Relaxed structures from a DFT study of an adlayer of NH2 on Hf/N-terminated HfN(100)

They can include metastable forms and reference structures, such as a clean host or a free molecule. Learned potentials proposed many of the starting structures, and made any amorphous part.

A slab (H24Hf40N52), relaxed in rev-vdW-DF2 with the first 40 atoms held:
116
Lattice="10.1277 0 0 0 10.1277 0 0 0 22.5" pbc="T T F"
N 0.01 0 6
Hf 5.074 0 6
N 3.048 1.013 6
Hf 8.112 1.013 6
Hf 1.023 2.026 6
N 6.087 2.026 6
Hf 4.061 3.038 6
N 9.125 3.038 6
N 2.035 4.051 6
Hf 7.099 4.051 6
Hf 0.01 5.064 6
N 5.074 5.064 6
Hf 3.048 6.077 6
N 8.112 6.077 6
N 1.023 7.089 6
Hf 6.087 7.089 6
N 4.061 8.102 6
Hf 9.125 8.102 6
Hf 2.035 9.115 6
N 7.099 9.115 6
Hf 0.01 0 8.265
N 5.074 0 8.265
Hf 3.048 1.013 8.265
N 8.112 1.013 8.265
N 1.023 2.026 8.265
Hf 6.087 2.026 8.265
N 4.061 3.038 8.265
Hf 9.125 3.038 8.265
Hf 2.035 4.051 8.265
N 7.099 4.051 8.265
N 0.01 5.064 8.265
Hf 5.074 5.064 8.265
N 3.048 6.077 8.265
Hf 8.112 6.077 8.265
Hf 1.023 7.089 8.265
N 6.087 7.089 8.265
Hf 4.061 8.102 8.265
N 9.125 8.102 8.265
N 2.035 9.115 8.265
Hf 7.099 9.115 8.265
Hf 8.127 1.004 10.526
Hf 1.02 2.033 10.546
Hf 4.047 3.063 10.507
Hf 7.127 4.07 10.52
Hf 6.099 7.077 10.523
Hf 1.998 9.1 10.546
Hf 5.056 10.115 10.492
N 3.04 1.015 10.574
N 6.083 2.027 10.57
N 9.134 3.04 10.643
N 2.046 4.056 10.596
Hf 0.039 5.075 10.612
N 5.078 5.064 10.625
Hf 3.032 6.088 10.557
N 8.127 6.066 10.607
N 1.021 7.089 10.609
N 4.053 8.103 10.624
Hf 9.128 8.073 10.603
N 7.09 9.115 10.63
N 10.126 10.124 10.635
N 5.027 0.053 12.634
N 6.075 7.1 12.649
N 8.041 1.059 12.668
N 1.097 2.061 12.703
N 4.077 2.996 12.654
N 7.063 4.026 12.658
N 3.06 6.08 12.683
N 9.089 8.05 12.723
N 2.078 9.138 12.688
N 0.087 5.015 12.752
Hf 3.02 1.026 12.901
Hf 6.072 2.018 12.889
Hf 5.163 5.093 13.04
Hf 6.972 9.057 13.025
Hf 9.194 3.001 13.066
Hf 4.032 8.106 13.091
Hf 2.172 4.113 13.264
Hf 9.926 10.114 13.297
Hf 8.186 5.934 13.383
Hf 1.047 7.25 13.406
N 3.965 4.409 14.737
N 5.387 8.837 14.715
N 8.204 9.494 14.745
N 9.773 1.641 14.751
N 8.413 4.12 14.772
N 6.455 5.893 14.813
N 2.824 7.343 14.838
N 9.724 6.519 14.936
N 0.769 9.008 14.867
N 3.074 1.031 15.021
N 6.084 1.928 15.003
H 4.278 3.475 15.021
H 7.486 3.737 14.982
H 5.304 9.829 14.965
H 0.567 1.894 15.115
H 3.13 6.41 15.11
H 6.003 6.772 15.054
H 1.645 9.512 15.05
N 1.427 4.005 15.24
H 7.744 0.083 15.315
H 8.38 8.689 15.35
H 0.065 5.71 15.361
H 9.145 1.527 15.549
H 5.186 1.756 15.47
H 2.586 1.745 15.57
H 0.488 3.767 15.551
H 3.927 4.959 15.602
H 5.582 8.351 15.597
H 3.482 0.346 15.659
H 6.811 2.01 15.714
H 8.882 4.275 15.666
H 6.506 5.329 15.665
H 9.489 7.15 15.703
H 2.724 7.899 15.69
H 0.281 8.907 15.757
H 2.029 4.066 16.06

A slab (H24Hf40N52), relaxed in rev-vdW-DF2 with the first 40 atoms held:
116
Lattice="10.1277 0 0 0 10.1277 0 0 0 22.5" pbc="T T F"
N 0.01 0 6
Hf 5.074 0 6
N 3.048 1.013 6
Hf 8.112 1.013 6
Hf 1.023 2.026 6
N 6.087 2.026 6
Hf 4.061 3.038 6
N 9.125 3.038 6
N 2.035 4.051 6
Hf 7.099 4.051 6
Hf 0.01 5.064 6
N 5.074 5.064 6
Hf 3.048 6.077 6
N 8.112 6.077 6
N 1.023 7.089 6
Hf 6.087 7.089 6
N 4.061 8.102 6
Hf 9.125 8.102 6
Hf 2.035 9.115 6
N 7.099 9.115 6
Hf 0.01 0 8.265
N 5.074 0 8.265
Hf 3.048 1.013 8.265
N 8.112 1.013 8.265
N 1.023 2.026 8.265
Hf 6.087 2.026 8.265
N 4.061 3.038 8.265
Hf 9.125 3.038 8.265
Hf 2.035 4.051 8.265
N 7.099 4.051 8.265
N 0.01 5.064 8.265
Hf 5.074 5.064 8.265
N 3.048 6.077 8.265
Hf 8.112 6.077 8.265
Hf 1.023 7.089 8.265
N 6.087 7.089 8.265
Hf 4.061 8.102 8.265
N 9.125 8.102 8.265
N 2.035 9.115 8.265
Hf 7.099 9.115 8.265
Hf 5.045 0.017 10.496
Hf 8.122 1.001 10.499
Hf 1.042 2.041 10.544
Hf 4.042 3.048 10.53
Hf 7.119 4.063 10.528
N 1.025 7.091 10.547
Hf 6.11 7.078 10.512
Hf 1.998 9.121 10.537
N 3.045 1.019 10.597
N 6.084 2.023 10.582
N 9.127 3.035 10.648
N 2.043 4.053 10.61
Hf 0.04 5.079 10.627
N 5.082 5.063 10.629
Hf 3.018 6.07 10.552
N 8.125 6.067 10.635
N 4.051 8.109 10.601
Hf 9.149 8.062 10.578
N 7.093 9.114 10.585
N -0.001 10.125 10.629
N 8.045 0.976 12.64
N 5.052 0.002 12.699
N 1.007 2.011 12.661
N 4.089 2.988 12.673
N 7.072 4.007 12.677
N 3.098 6.089 12.677
N 6.056 7.157 12.662
N 9.106 8.145 12.731
N 2.051 9.171 12.686
N 0.061 5.033 12.753
Hf 3.993 8.147 12.839
Hf 6.084 2.01 12.902
Hf 7.057 9.091 12.923
Hf 5.158 5.12 13.042
Hf 10.103 0.001 13.066
Hf 9.158 2.955 13.051
Hf 3.038 1.091 13.207
Hf 2.18 4.126 13.321
Hf 8.186 5.948 13.326
Hf 1.069 7.202 13.749
N 9.381 1.39 14.702
N 2.158 2.483 14.819
N 8.583 4.192 14.772
N 3.991 4.45 14.751
N 6.429 5.876 14.757
N 3.15 7.613 14.808
N 0.738 9.088 14.9
H 8.44 1.087 14.976
N 6.17 2.073 15.018
H 4.47 3.585 15.039
N 1.439 5.41 15.009
H 6.067 6.8 15.012
N 9.296 6.907 14.966
N 6.965 9.115 15.029
N 3.724 0.379 15.085
H 1.234 2.134 15.059
H 7.688 3.837 15.115
H 8.845 7.815 15.119
H 3.523 6.754 15.207
H 1.617 9.555 15.157
H 4.517 9.87 15.207
H 0.558 5.007 15.319
H 5.36 1.634 15.472
H 3.137 8.326 15.539
H 6.726 10.019 15.454
H 9.89 1.509 15.585
H 9.186 4.252 15.597
H 3.962 5.039 15.588
H 6.488 5.317 15.613
H 6.857 2.321 15.729
H 2.682 2.646 15.681
H 0.124 9.101 15.718
H 2.037 5.471 15.832
H 7.025 8.413 15.767
H 9.347 6.433 15.869
H 3.355 0.632 16.004

A slab (H26Hf40N53), relaxed in rev-vdW-DF2 with the first 40 atoms held:
119
Lattice="10.1277 0 0 0 10.1277 0 0 0 22.5" pbc="T T F"
N 0.01 0 6
Hf 5.074 0 6
N 3.048 1.013 6
Hf 8.112 1.013 6
Hf 1.023 2.026 6
N 6.087 2.026 6
Hf 4.061 3.038 6
N 9.125 3.038 6
N 2.035 4.051 6
Hf 7.099 4.051 6
Hf 0.01 5.064 6
N 5.074 5.064 6
Hf 3.048 6.077 6
N 8.112 6.077 6
N 1.023 7.089 6
Hf 6.087 7.089 6
N 4.061 8.102 6
Hf 9.125 8.102 6
Hf 2.035 9.115 6
N 7.099 9.115 6
Hf 0.01 0 8.265
N 5.074 0 8.265
Hf 3.048 1.013 8.265
N 8.112 1.013 8.265
N 1.023 2.026 8.265
Hf 6.087 2.026 8.265
N 4.061 3.038 8.265
Hf 9.125 3.038 8.265
Hf 2.035 4.051 8.265
N 7.099 4.051 8.265
N 0.01 5.064 8.265
Hf 5.074 5.064 8.265
N 3.048 6.077 8.265
Hf 8.112 6.077 8.265
Hf 1.023 7.089 8.265
N 6.087 7.089 8.265
Hf 4.061 8.102 8.265
N 9.125 8.102 8.265
N 2.035 9.115 8.265
Hf 7.099 9.115 8.265
Hf 0.995 2.058 10.528
Hf 4.074 3.059 10.536
Hf 9.11 8.099 10.549
Hf 2.027 9.097 10.501
Hf 5.09 10.115 10.524
N 0.01 0.007 10.573
N 3.037 1.018 10.572
Hf 8.11 1.02 10.556
N 6.087 2.022 10.629
N 9.126 3.054 10.577
Hf 7.11 4.043 10.614
N 2.029 4.057 10.624
Hf 0.009 5.091 10.588
N 5.078 5.051 10.554
Hf 3.057 6.066 10.555
N 8.115 6.072 10.649
N 1.029 7.097 10.57
Hf 6.09 7.052 10.585
N 4.063 8.095 10.612
N 7.095 9.105 10.616
N 2.021 9.17 12.625
N 4.981 0.041 12.653
N 8.177 1.017 12.71
N 1.029 1.985 12.717
N 4.006 2.993 12.659
N 7.096 4.013 12.737
N 0.047 5.182 12.712
N 3.054 6.085 12.695
N 6.087 6.963 12.709
N 9.188 8.116 12.682
Hf 10.114 0.005 12.886
Hf 3.025 1.012 12.898
Hf 6.123 1.937 13.044
Hf 2.045 4.069 13.039
Hf 4.061 8.083 12.987
Hf 8.121 6.141 13.103
Hf 1.105 7.179 13.313
Hf 7.01 9.07 13.375
Hf 9.162 3.148 13.486
Hf 5.043 4.911 13.526
N 6.694 0.56 14.743
N 2.713 7.883 14.692
N 5.339 8.467 14.684
N 5.528 3.06 14.782
N 0.798 3.627 14.75
N 3.269 4.597 14.797
N 8.354 4.775 14.814
N 7.924 7.703 14.809
N 3.062 0.996 15.03
H 8.909 7.853 15.038
N 0.17 9.809 14.953
H 7.464 1.165 15.13
H 7.435 4.464 15.129
H 2.561 8.822 15.076
H 4.684 2.613 15.158
H 2.8 5.406 15.216
H 5.377 7.538 15.153
H 1.034 2.828 15.339
H 0.768 4.469 15.337
N 0.573 6.592 15.275
H 4.942 9.132 15.348
N 8.727 2.199 15.353
N 5.564 5.787 15.421
H 3.08 7.294 15.446
H 1.052 9.978 15.44
H 6.005 0.463 15.491
H 9.28 1.337 15.47
H 6.226 3.073 15.532
H 3.293 3.872 15.517
H 3.826 0.675 15.628
H 2.374 1.433 15.646
H 9.802 6.232 15.579
H 9.616 9.446 15.62
H 8.907 4.904 15.662
H 6.517 6.024 15.696
H 7.411 7.558 15.68
H 0.942 7.17 16.029
H 8.887 2.772 16.183
H 5.137 5.302 16.21

A slab (H26Hf40N53), relaxed in rev-vdW-DF2 with the first 40 atoms held:
119
Lattice="10.1277 0 0 0 10.1277 0 0 0 22.5" pbc="T T F"
N 0.01 0 6
Hf 5.074 0 6
N 3.048 1.013 6
Hf 8.112 1.013 6
Hf 1.023 2.026 6
N 6.087 2.026 6
Hf 4.061 3.038 6
N 9.125 3.038 6
N 2.035 4.051 6
Hf 7.099 4.051 6
Hf 0.01 5.064 6
N 5.074 5.064 6
Hf 3.048 6.077 6
N 8.112 6.077 6
N 1.023 7.089 6
Hf 6.087 7.089 6
N 4.061 8.102 6
Hf 9.125 8.102 6
Hf 2.035 9.115 6
N 7.099 9.115 6
Hf 0.01 0 8.265
N 5.074 0 8.265
Hf 3.048 1.013 8.265
N 8.112 1.013 8.265
N 1.023 2.026 8.265
Hf 6.087 2.026 8.265
N 4.061 3.038 8.265
Hf 9.125 3.038 8.265
Hf 2.035 4.051 8.265
N 7.099 4.051 8.265
N 0.01 5.064 8.265
Hf 5.074 5.064 8.265
N 3.048 6.077 8.265
Hf 8.112 6.077 8.265
Hf 1.023 7.089 8.265
N 6.087 7.089 8.265
Hf 4.061 8.102 8.265
N 9.125 8.102 8.265
N 2.035 9.115 8.265
Hf 7.099 9.115 8.265
Hf 5.042 0.004 10.518
Hf 8.126 0.993 10.519
Hf 1.028 2.004 10.542
Hf 4.061 3.067 10.526
Hf 7.107 4.07 10.528
Hf 6.092 7.073 10.536
N 3.046 1.02 10.603
N 6.084 2.03 10.566
N 9.124 3.028 10.617
N 2.047 4.056 10.632
Hf 0.028 5.074 10.569
N 5.082 5.069 10.575
Hf 3.051 6.096 10.572
N 8.12 6.065 10.62
N 1.029 7.089 10.555
N 4.05 8.112 10.637
Hf 9.142 8.07 10.613
Hf 2.002 9.11 10.615
N 7.09 9.114 10.634
N -0.001 10.113 10.617
N 1.03 2.002 12.648
N 6.053 7.098 12.64
N 5.033 0.08 12.654
N 8.057 1.045 12.656
N 4.142 3.098 12.664
N 7.048 4.022 12.667
N 0.036 4.982 12.686
N 3.138 6.042 12.711
N 9.071 8.073 12.731
N 2.071 9.154 12.747
Hf 6.065 2.043 12.881
Hf 9.178 2.946 13.04
Hf 2.095 4.114 13.037
Hf 7.017 9.068 13.026
Hf 4.046 8.149 13.071
Hf 3.005 1.081 13.183
Hf 5.178 5.12 13.243
Hf 8.22 5.931 13.262
Hf 9.97 10.081 13.322
Hf 1.085 7.137 13.764
N 2.674 2.739 14.655
N 8.531 4.128 14.739
N 5.517 8.796 14.679
N 9.855 1.672 14.765
N 6.667 5.984 14.772
N 8.184 9.706 14.751
N 1.443 5.221 14.862
N 2.989 7.426 14.89
N 6.081 2.078 15.001
H 3.645 2.831 14.967
H 7.669 3.651 15.04
N 9.398 6.746 14.964
H 6.283 6.893 15.004
N 0.732 8.957 14.983
H 5.251 9.748 14.95
H 7.781 0.473 15.051
H 0.663 1.924 15.075
H 3.474 6.541 15.112
N 3.171 0.312 15.173
H 0.588 4.753 15.158
H 8.903 7.599 15.208
H 1.576 9.524 15.194
N 4.494 4.801 15.264
H 5.676 2.914 15.445
H 2.114 2.6 15.501
H 3.511 9.526 15.46
H 9.265 1.591 15.596
H 9.127 4.151 15.572
H 3.636 4.384 15.612
H 6.88 5.478 15.632
H 5.648 8.295 15.564
H 8.247 9.142 15.603
H 6.031 1.317 15.681
H 2.055 5.276 15.676
H 9.447 6.177 15.808
H 2.891 7.948 15.762
H 0.191 8.881 15.844
H 3.346 0.95 15.95
H 4.979 5.222 16.054

A slab (H26Hf40N53), relaxed in rev-vdW-DF2 with the first 40 atoms held:
119
Lattice="10.1277 0 0 0 10.1277 0 0 0 22.5" pbc="T T F"
N 0.01 0 6
Hf 5.074 0 6
N 3.048 1.013 6
Hf 8.112 1.013 6
Hf 1.023 2.026 6
N 6.087 2.026 6
Hf 4.061 3.038 6
N 9.125 3.038 6
N 2.035 4.051 6
Hf 7.099 4.051 6
Hf 0.01 5.064 6
N 5.074 5.064 6
Hf 3.048 6.077 6
N 8.112 6.077 6
N 1.023 7.089 6
Hf 6.087 7.089 6
N 4.061 8.102 6
Hf 9.125 8.102 6
Hf 2.035 9.115 6
N 7.099 9.115 6
Hf 0.01 0 8.265
N 5.074 0 8.265
Hf 3.048 1.013 8.265
N 8.112 1.013 8.265
N 1.023 2.026 8.265
Hf 6.087 2.026 8.265
N 4.061 3.038 8.265
Hf 9.125 3.038 8.265
Hf 2.035 4.051 8.265
N 7.099 4.051 8.265
N 0.01 5.064 8.265
Hf 5.074 5.064 8.265
N 3.048 6.077 8.265
Hf 8.112 6.077 8.265
Hf 1.023 7.089 8.265
N 6.087 7.089 8.265
Hf 4.061 8.102 8.265
N 9.125 8.102 8.265
N 2.035 9.115 8.265
Hf 7.099 9.115 8.265
Hf 8.125 0.99 10.528
Hf 1.016 2.034 10.526
Hf 4.054 3.049 10.492
Hf 7.128 4.076 10.537
Hf 3.03 6.084 10.55
Hf 1.999 9.102 10.543
Hf 5.09 10.094 10.515
N 0.004 0 10.626
N 3.051 1.005 10.565
N 6.087 2.021 10.572
N 9.134 3.048 10.63
N 2.038 4.053 10.593
Hf 0.018 5.089 10.622
N 5.077 5.061 10.616
N 8.12 6.077 10.56
N 1.012 7.096 10.63
Hf 6.105 7.086 10.574
N 4.052 8.103 10.629
N 7.099 9.107 10.612
Hf 9.105 8.087 10.651
N 8.069 1.094 12.649
N 4.084 2.966 12.615
N 5.072 0.036 12.674
N 1.101 2.052 12.655
N 7.065 4 12.684
N 3.041 6.06 12.666
N 6.002 7.08 12.703
N 2.069 9.16 12.688
N 0.067 4.994 12.752
N 9.111 8.127 12.764
Hf 3.027 1.012 12.879
Hf 6.082 1.993 12.871
Hf 5.124 5.029 13.01
Hf 9.189 3.046 13.057
Hf 4.033 8.079 13.083
Hf 2.141 4.083 13.202
Hf 9.968 0.076 13.29
Hf 1.025 7.264 13.351
Hf 7.017 8.996 13.351
Hf 8.164 5.946 13.74
N 9.978 1.717 14.735
N 3.865 4.317 14.653
N 6.224 5.566 14.835
N 2.812 7.339 14.798
N 5.265 8.821 14.79
H 7.9 0.97 14.915
H 0.779 2.109 14.907
H 4.006 3.34 14.923
N 8.454 4.073 14.886
N 0.693 8.994 14.863
N 8.099 10.103 14.851
N 3.074 1.03 14.992
N 6.036 2.091 15.022
N 10.011 6.337 14.97
N 7.743 7.625 15.004
H 7.623 3.501 15.098
H 3.008 6.38 15.079
H 1.605 9.403 15.097
H 4.786 9.689 15.054
N 1.438 3.989 15.222
H 0.481 5.514 15.167
H 5.752 6.391 15.21
H 8.611 8.071 15.277
H 3.945 1.341 15.436
H 3.784 4.859 15.519
H 6.166 1.278 15.627
H 9.493 1.643 15.63
H 5.688 2.856 15.601
H 0.513 3.742 15.565
H 6.249 4.875 15.585
H 2.723 7.901 15.648
H 5.305 8.256 15.642
H 2.316 1.145 15.665
H 0.205 8.85 15.75
H 8.988 4.161 15.751
H 7.173 7.527 15.841
H 8.227 9.762 15.808
H 9.913 6.835 15.856
H 2.086 3.875 15.999

A slab (H26Hf40N53), relaxed in rev-vdW-DF2 with the first 40 atoms held:
119
Lattice="10.1277 0 0 0 10.1277 0 0 0 22.5" pbc="T T F"
N 0.01 0 6
Hf 5.074 0 6
N 3.048 1.013 6
Hf 8.112 1.013 6
Hf 1.023 2.026 6
N 6.087 2.026 6
Hf 4.061 3.038 6
N 9.125 3.038 6
N 2.035 4.051 6
Hf 7.099 4.051 6
Hf 0.01 5.064 6
N 5.074 5.064 6
Hf 3.048 6.077 6
N 8.112 6.077 6
N 1.023 7.089 6
Hf 6.087 7.089 6
N 4.061 8.102 6
Hf 9.125 8.102 6
Hf 2.035 9.115 6
N 7.099 9.115 6
Hf 0.01 0 8.265
N 5.074 0 8.265
Hf 3.048 1.013 8.265
N 8.112 1.013 8.265
N 1.023 2.026 8.265
Hf 6.087 2.026 8.265
N 4.061 3.038 8.265
Hf 9.125 3.038 8.265
Hf 2.035 4.051 8.265
N 7.099 4.051 8.265
N 0.01 5.064 8.265
Hf 5.074 5.064 8.265
N 3.048 6.077 8.265
Hf 8.112 6.077 8.265
Hf 1.023 7.089 8.265
N 6.087 7.089 8.265
Hf 4.061 8.102 8.265
N 9.125 8.102 8.265
N 2.035 9.115 8.265
Hf 7.099 9.115 8.265
Hf 0.998 1.991 10.532
Hf 4.076 3.027 10.504
Hf 7.116 4.062 10.546
Hf 10.125 5.076 10.534
Hf 3.059 6.095 10.519
N 3.042 1.011 10.583
Hf 8.088 1.008 10.584
N 6.081 2.033 10.579
N 9.125 3.031 10.621
N 2.033 4.036 10.569
N 5.083 5.065 10.605
N 8.127 6.081 10.552
N 1.021 7.089 10.625
Hf 6.121 7.095 10.584
N 4.069 8.102 10.619
Hf 9.126 8.111 10.615
Hf 2.024 9.112 10.565
Hf 5.071 10.119 10.561
N 10.121 10.126 10.58
N 7.097 9.12 10.651
N 4.014 3.022 12.63
N 3.006 5.99 12.631
N 5.052 0.091 12.706
N 8.002 1.05 12.704
N 1.068 2.016 12.712
N 7.11 4.068 12.681
N 0.072 5.014 12.665
N 6.204 7.087 12.707
N 9.147 8.091 12.736
N 2.019 9.166 12.716
Hf 3.035 0.987 12.925
Hf 2.044 4.03 12.916
Hf 9.122 3.05 13.029
Hf 5.093 5.051 12.972
Hf 1.091 7.11 13.041
Hf 7.016 9.118 13.117
Hf 6.045 2.112 13.265
Hf 4.079 7.98 13.374
Hf 10.025 0.033 13.48
Hf 8.248 6.046 13.516
N 9.548 1.798 14.742
N 5.349 3.707 14.669
N 4.674 6.293 14.672
N 2.47 7.622 14.746
N 8.595 4.267 14.787
N 10.076 6.558 14.784
N 5.465 8.871 14.804
N 8.379 9.386 14.812
N 3.304 1.165 15.012
N 2.034 4.084 15.026
H 4.428 3.5 15.073
H 5.117 9.789 15.082
H 7.78 3.827 15.221
H 0.321 5.724 15.24
H 5.58 6.327 15.178
H 1.858 8.347 15.161
H 8.68 8.486 15.183
N 6.464 1.501 15.26
H 8.705 1.756 15.325
H 0.201 2.147 15.304
H 3.986 5.818 15.259
N 0.834 9.694 15.331
H 4.235 1.304 15.419
H 5.931 4.108 15.412
N 7.357 6.541 15.41
H 2.351 3.245 15.519
H 9.337 4.259 15.491
H 2.594 6.905 15.459
H 10.061 7.303 15.487
H 1.812 9.969 15.468
H 6.719 0.578 15.602
H 8.214 9.992 15.615
H 2.616 1.357 15.741
H 2.021 4.853 15.696
H 7.113 7.495 15.673
H 5.574 8.318 15.655
H 6.138 2.051 16.053
H 7.882 6.147 16.192
H 0.319 9.957 16.173

A slab (H28Hf40N54), relaxed in rev-vdW-DF2 with the first 40 atoms held:
122
Lattice="10.1277 0 0 0 10.1277 0 0 0 22.5" pbc="T T F"
N 0.01 0 6
Hf 5.074 0 6
N 3.048 1.013 6
Hf 8.112 1.013 6
Hf 1.023 2.026 6
N 6.087 2.026 6
Hf 4.061 3.038 6
N 9.125 3.038 6
N 2.035 4.051 6
Hf 7.099 4.051 6
Hf 0.01 5.064 6
N 5.074 5.064 6
Hf 3.048 6.077 6
N 8.112 6.077 6
N 1.023 7.089 6
Hf 6.087 7.089 6
N 4.061 8.102 6
Hf 9.125 8.102 6
Hf 2.035 9.115 6
N 7.099 9.115 6
Hf 0.01 0 8.265
N 5.074 0 8.265
Hf 3.048 1.013 8.265
N 8.112 1.013 8.265
N 1.023 2.026 8.265
Hf 6.087 2.026 8.265
N 4.061 3.038 8.265
Hf 9.125 3.038 8.265
Hf 2.035 4.051 8.265
N 7.099 4.051 8.265
N 0.01 5.064 8.265
Hf 5.074 5.064 8.265
N 3.048 6.077 8.265
Hf 8.112 6.077 8.265
Hf 1.023 7.089 8.265
N 6.087 7.089 8.265
Hf 4.061 8.102 8.265
N 9.125 8.102 8.265
N 2.035 9.115 8.265
Hf 7.099 9.115 8.265
Hf 8.101 0.983 10.546
Hf 1.004 1.996 10.55
Hf 4.061 3.038 10.527
Hf 7.118 4.081 10.549
Hf 0.021 5.094 10.546
N 3.027 1.015 10.589
N 6.079 2.032 10.606
N 9.125 3.038 10.598
N 2.043 4.044 10.606
N 5.095 5.061 10.589
Hf 3.084 6.091 10.55
N 8.13 6.089 10.556
N 1.037 7.1 10.62
Hf 6.122 7.079 10.639
N 4.061 8.102 10.636
Hf 2 9.125 10.639
N 7.085 9.104 10.62
Hf 5.038 10.113 10.55
N 10.12 10.115 10.556
Hf 9.125 8.102 10.684
N 8.046 1.022 12.638
N 0.076 5.055 12.638
N 4.942 0.02 12.657
N 0.96 2 12.672
N 4.061 3.038 12.666
N 7.162 4.077 12.672
N 3.179 6.057 12.657
N 6.122 7.01 12.751
N 9.126 8.102 12.766
N 2 9.194 12.751
Hf 6.075 2.074 12.985
Hf 9.125 3.038 12.999
Hf 2.047 4.003 12.985
Hf 2.983 1.048 13.227
Hf 5.139 5.029 13.227
Hf 4.06 8.102 13.163
Hf 1.192 6.963 13.308
Hf 6.928 9.241 13.307
Hf 8.296 6.097 13.51
Hf 9.953 10.107 13.511
N 6.287 0.797 14.68
N 9.255 1.732 14.739
N 2.365 2.648 14.679
N 5.759 3.429 14.679
N 8.994 4.344 14.738
N 1.833 5.279 14.681
N 2.635 7.813 14.788
N 5.485 8.391 14.788
N 9.899 6.907 14.932
N 8.349 9.297 14.931
H 5.294 0.694 14.99
H 2.826 5.381 14.991
H 8.306 1.607 15.085
H 9.943 4.469 15.085
H 6.088 7.622 15.127
H 2.031 8.582 15.126
N 3.57 0.461 15.219
H 1.532 2.362 15.197
H 6.592 3.718 15.197
N 4.55 5.614 15.22
H 9.898 7.884 15.242
H 8.351 8.319 15.24
H 3.041 3.002 15.364
H 5.084 3.076 15.365
N 7.314 6.342 15.377
N 0.806 9.86 15.378
H 6.794 1.082 15.522
H 9.82 2.014 15.543
H 8.429 4.063 15.543
H 1.325 4.995 15.522
H 4.425 6.574 15.542
H 3.694 9.629 15.541
H 1.745 0.109 15.554
H 6.374 5.968 15.551
H 2.786 7.191 15.58
H 5.335 9.013 15.58
H 0.008 6.354 15.755
H 8.113 9.849 15.755
H 3.342 1.038 16.027
H 4.779 5.037 16.028
H 7.888 6.179 16.205
H 0.23 10.02 16.206

A slab (H28Hf40N54), relaxed in rev-vdW-DF2 with the first 40 atoms held:
122
Lattice="10.1277 0 0 0 10.1277 0 0 0 22.5" pbc="T T F"
N 0.01 0 6
Hf 5.074 0 6
N 3.048 1.013 6
Hf 8.112 1.013 6
Hf 1.023 2.026 6
N 6.087 2.026 6
Hf 4.061 3.038 6
N 9.125 3.038 6
N 2.035 4.051 6
Hf 7.099 4.051 6
Hf 0.01 5.064 6
N 5.074 5.064 6
Hf 3.048 6.077 6
N 8.112 6.077 6
N 1.023 7.089 6
Hf 6.087 7.089 6
N 4.061 8.102 6
Hf 9.125 8.102 6
Hf 2.035 9.115 6
N 7.099 9.115 6
Hf 0.01 0 8.265
N 5.074 0 8.265
Hf 3.048 1.013 8.265
N 8.112 1.013 8.265
N 1.023 2.026 8.265
Hf 6.087 2.026 8.265
N 4.061 3.038 8.265
Hf 9.125 3.038 8.265
Hf 2.035 4.051 8.265
N 7.099 4.051 8.265
N 0.01 5.064 8.265
Hf 5.074 5.064 8.265
N 3.048 6.077 8.265
Hf 8.112 6.077 8.265
Hf 1.023 7.089 8.265
N 6.087 7.089 8.265
Hf 4.061 8.102 8.265
N 9.125 8.102 8.265
N 2.035 9.115 8.265
Hf 7.099 9.115 8.265
N 3.026 1.012 10.54
Hf 8.09 0.991 10.528
Hf 4.05 3.027 10.549
Hf 7.109 4.08 10.547
Hf 0.026 5.097 10.547
Hf 3.089 6.084 10.549
Hf 1.018 1.996 10.555
N 6.07 2.032 10.611
N 9.126 3.046 10.6
N 2.045 4.045 10.609
N 5.094 5.056 10.588
N 8.132 6.084 10.556
N 1.042 7.1 10.614
Hf 6.128 7.078 10.624
N 4.073 8.098 10.638
Hf 2.014 9.123 10.629
N 7.077 9.109 10.62
Hf 5.026 10.122 10.573
N 10.121 10.12 10.599
Hf 9.123 8.102 10.652
N 8.038 1.04 12.617
N 0.08 5.066 12.637
N 4.913 0.028 12.695
N 0.976 2.025 12.669
N 4.036 3.036 12.697
N 7.153 4.081 12.675
N 3.198 6.052 12.657
N 6.135 7.008 12.745
N 9.094 8.122 12.737
N 2.032 9.121 12.728
Hf 6.038 2.053 12.988
Hf 9.113 3.08 12.978
Hf 2.061 4 12.997
Hf 4.129 8.076 13.106
Hf 5.15 5.01 13.24
Hf 9.902 0.033 13.334
Hf 1.235 7.015 13.311
Hf 6.955 9.249 13.311
Hf 2.846 0.958 13.529
Hf 8.312 6.118 13.477
N 6.373 0.8 14.68
N 9.277 1.738 14.686
N 5.739 3.399 14.687
N 8.982 4.365 14.738
N 1.855 5.343 14.677
N 2.339 2.728 14.787
N 2.71 7.822 14.806
N 5.51 8.419 14.777
N 1.19 0.135 14.93
N 9.94 6.962 14.897
N 8.474 9.332 14.926
H 8.324 1.674 15.036
H 2.845 5.411 14.996
H 5.403 0.784 15.084
H 9.916 4.521 15.11
H 6.58 3.634 15.218
N 4.608 5.613 15.237
H 6.092 7.655 15.153
H 9.704 7.92 15.164
H 8.231 8.379 15.245
H 2.747 8.778 15.161
H 1.343 9.308 15.253
H 1.489 2.671 15.351
H 5.064 3.01 15.355
H 3.059 3.126 15.4
N 7.373 6.43 15.367
N 3.793 0.656 15.508
H 6.942 1.069 15.484
H 9.842 2.065 15.472
H 8.394 4.104 15.535
H 1.326 5.085 15.514
H 6.444 6.021 15.531
H 5.362 9.072 15.542
H 4.494 6.574 15.556
H 2.903 7.209 15.595
H 8.301 9.934 15.729
H 0.978 0.677 15.766
H 0.034 6.457 15.755
H 3.947 9.863 15.925
H 4.853 5.034 16.039
H 3.248 1.161 16.207
H 7.955 6.225 16.181
